Relaxed crystal structures

SrF2 (P63/mmc), relaxed in r2SCAN:
{"group": "P6_3/mmc", "cell": {"a": 4.125, "c": 5.694}, "sites": [["Sr", "2c", "1/3", "2/3", 0.25], ["F", "2a", 0, 0, 0], ["F", "2d", "1/3", "2/3", 0.75]]}

SrIF (P4/nmm), relaxed in r2SCAN:
{"group": "P4/nmm", "origin": 2, "cell": {"a": 4.252, "c": 9.206}, "sites": [["Sr", "2c", 0.25, 0.25, 0.1448], ["F", "2a", 0.75, 0.25, 0], ["I", "2c", 0.25, 0.25, 0.6781]]}

Sr2PbF6 (P-3m1), relaxed in r2SCAN:
{"group": "P-3m1", "cell": {"a": 4.126, "c": 10.107}, "sites": [["Pb", "1a", 0, 0, 0], ["Sr", "2d", "1/3", "2/3", 0.3357], ["F", "2c", 0, 0, 0.2548], ["F", "2d", "1/3", "2/3", 0.0878], ["F", "2d", "1/3", "2/3", 0.5828]]}

TlSrF3 (P4/nmm), relaxed in r2SCAN:
{"group": "P4/nmm", "origin": 2, "cell": {"a": 4.12, "c": 11.264}, "sites": [["Sr", "2c", 0.25, 0.25, 0.1278], ["Tl", "2c", 0.25, 0.25, 0.6171], ["F", "2a", 0.75, 0.25, 0], ["F", "4f", 0.75, 0.25, 0.2552]]}

TlSrF3 (P4/nmm), relaxed in HSE06:
{"group": "P4/nmm", "origin": 2, "cell": {"a": 4.147, "c": 11.818}, "sites": [["Sr", "2c", 0.25, 0.25, 0.1221], ["Tl", "2c", 0.25, 0.25, 0.6341], ["F", "2a", 0.75, 0.25, 0], ["F", "4f", 0.75, 0.25, 0.244]]}

TlSrF3 (R-3m), relaxed in r2SCAN:
{"group": "R-3m", "cell": {"a": 4.135, "c": 40.023}, "sites": [["Sr", "6c", 0, 0, 0.2919], ["Tl", "6c", 0, 0, 0.1245], ["F", "6c", 0, 0, 0.3543], ["F", "6c", 0, 0, 0.23], ["F", "6c", 0, 0, 0.0621]]}

TlSrF3 (P21/m), relaxed in r2SCAN:
{"group": "P2_1/m", "cell": {"a": 6.061, "b": 3.951, "c": 8.812, "beta": 99}, "sites": [["Sr", "2e", 0.7681, 0.25, 0.098], ["Tl", "2e", 0.7665, 0.25, 0.6063], ["F", "2e", -0.0194, 0.25, 0.8825], ["F", "2e", 0.4635, 0.25, 0.8754], ["F", "2e", 0.9646, 0.25, 0.3632]]}

RbSrF3 (P21/m), relaxed in r2SCAN:
{"group": "P2_1/m", "cell": {"a": 5.922, "b": 4.026, "c": 9.25, "beta": 89.9}, "sites": [["Sr", "2e", 0.7486, 0.25, 0.0992], ["Rb", "2e", 0.8159, 0.25, 0.6423], ["F", "2e", 1.0173, 0.25, 0.8985], ["F", "2e", 0.5059, 0.25, 0.8767], ["F", "2e", 0.8659, 0.25, 0.35]]}

Sr2HgF6 (Immm), relaxed in r2SCAN:
{"group": "Immm", "cell": {"a": 4.044, "b": 5.709, "c": 12.101}, "sites": [["Hg", "2a", 0, 0, 0], ["Sr", "4i", 0, 0, 0.3346], ["F", "4h", 0, 0.2588, 0.5], ["F", "8l", 0, 0.2456, 0.1634]]}

SrHgF3 (P-3m1), relaxed in r2SCAN:
{"group": "P-3m1", "cell": {"a": 4.102, "c": 12.323}, "sites": [["Sr", "2d", "1/3", "2/3", 0.1362], ["Hg", "2c", 0, 0, 0.3962], ["F", "2d", "1/3", "2/3", 0.9313], ["F", "2d", "1/3", "2/3", 0.3314], ["F", "2c", 0, 0, 0.2073]]}

SrHgF3 (I4/mmm), relaxed in r2SCAN:
{"group": "I4/mmm", "cell": {"a": 4.066, "c": 22.182}, "sites": [["Hg", "4e", 0, 0, 0.0578], ["Sr", "4e", 0, 0, 0.3156], ["F", "8g", 0, 0.5, 0.1194], ["F", "4d", 0, 0.5, 0.25]]}

Sr2HgF6 (P-62m), relaxed in r2SCAN:
{"group": "P-62m", "cell": {"a": 6.356, "c": 3.569}, "sites": [["Hg", "1b", 0, 0, 0.5], ["Sr", "2c", "1/3", "2/3", 0], ["F", "3f", 0.2462, 0, 0], ["F", "3g", 0.5799, 0, 0.5]]}

Sr2LuF7 (I4mm), relaxed in r2SCAN:
{"group": "I4mm", "cell": {"a": 3.937, "c": 17.837}, "sites": [["Lu", "2a", 0, 0, 0], ["Sr", "2a", 0, 0, 0.6618], ["Sr", "2a", 0, 0, 0.3263], ["F", "4b", 0, 0.5, 0.0514], ["F", "4b", 0, 0.5, 0.2502], ["F", "4b", 0, 0.5, 0.4171], ["F", "2a", 0, 0, 0.135]]}

Sr2HgF6 (P-3m1), relaxed in r2SCAN:
{"group": "P-3m1", "cell": {"a": 4.046, "c": 9.848}, "sites": [["Hg", "1a", 0, 0, 0], ["Sr", "2d", "1/3", "2/3", 0.3281], ["F", "2c", 0, 0, 0.2418], ["F", "2d", "1/3", "2/3", 0.0755], ["F", "2d", "1/3", "2/3", 0.5845]]}

Sr2HgF6 (I4/mmm), relaxed in r2SCAN:
{"group": "I4/mmm", "cell": {"a": 4.04, "c": 17.104}, "sites": [["Hg", "2a", 0, 0, 0], ["Sr", "4e", 0, 0, 0.3355], ["F", "8g", 0, 0.5, 0.0798], ["F", "4d", 0, 0.5, 0.25]]}
